Relaxed structures: In0.4375Al0.5625P/AlP0.6875Sb0.3125 on GaAs(001)

Each layer is strained to the substrate's lattice, and an alloy is one quasirandom cell.

A superlattice of the two layers (Al38In10P42Sb6), relaxed in r2SCAN:
96
Lattice="7.9917 0 0 0 7.9917 0 0 0 33.9798" pbc="T T T"
In 0.009 4.007 0.743
Al 3.985 4.019 0.676
Al 4.008 7.96 0.662
In 7.967 7.969 0.67
P 5.865 3.996 2.14
P 2.124 4.089 2.114
P 2.096 7.891 2.079
P 5.884 7.988 2.153
In 2.055 1.993 3.533
Al 5.937 2.01 3.486
Al 2.048 5.989 3.499
Al 5.941 5.979 3.479
P 7.983 5.9 4.748
P 7.871 2.092 4.861
P 4.003 5.999 4.89
P 4.124 1.991 5.011
Al 7.953 4.03 6.241
Al 4.025 4.029 6.263
Al 4.031 7.958 6.274
In 7.949 7.958 6.262
P 2.002 3.998 7.523
P 2.105 0.002 7.62
P 5.98 4.11 7.64
P 5.876 7.884 7.738
In 2.063 2.024 9.134
In 5.939 2.02 9.128
In 2.06 5.972 9.133
Al 5.946 5.977 9.128
P 7.885 5.997 10.455
P 0.001 1.994 10.575
P 4.122 5.98 10.671
P 4.007 2.008 10.793
In 7.933 4.033 12.039
Al 4.044 4.028 12.069
Al 4.034 7.957 12.069
In 7.953 7.952 12.058
P 2.086 4.124 13.382
P 2.096 7.875 13.443
P 5.895 3.998 13.573
P 5.894 7.99 13.576
In 2.036 2.039 14.811
Al 2.029 5.961 14.849
Al 5.96 2.002 14.909
Al 5.961 5.99 14.907
P 0.024 5.961 16.184
P 4.063 2.03 16.336
P 7.929 2.031 16.267
P 3.969 5.958 16.252
Al 0.108 7.977 17.493
Al 3.88 7.973 17.533
Al 7.985 4.017 17.636
Al 4 4.014 17.677
P 1.987 7.987 18.941
P 1.991 4.007 18.995
P 5.998 4.021 19.033
Sb 5.998 7.967 19.024
Al 1.992 1.98 20.304
Al 2.003 6.018 20.334
Al 5.994 2.132 20.472
Al 5.987 5.86 20.533
P 0.05 1.995 21.712
P 3.94 1.997 21.718
P 0.059 6.002 21.742
P 3.936 5.999 21.793
Al 0.148 3.99 23.009
Al 0.018 0.011 23.094
Al 3.979 0.042 23.14
Al 3.835 3.963 23.061
P 1.971 0.033 24.49
P 6.026 0.057 24.472
P 1.962 3.956 24.491
Sb 6.014 3.972 24.517
Al 1.981 5.973 25.749
Al 1.873 2.011 25.896
Al 6.002 6.176 25.913
Al 6.16 1.85 26.061
P 0.078 2 27.496
Sb 3.961 1.994 27.465
Sb 0.055 5.99 27.501
Sb 3.936 5.978 27.472
Al 0.191 0.142 28.974
Al 0.013 3.856 29.055
Al 3.784 7.99 29.085
Al 4.002 3.974 29.157
Sb 6.003 0.021 30.43
P 6.01 3.946 30.461
P 1.995 3.961 30.471
P 1.966 0.026 30.556
Al 1.998 5.963 31.831
Al 2.027 2.019 31.89
Al 5.99 5.852 31.885
Al 5.957 2.112 31.973
P 0.004 5.951 33.125
P 0.015 2.027 33.17
P 3.992 5.966 33.237
P 3.971 2.016 33.329
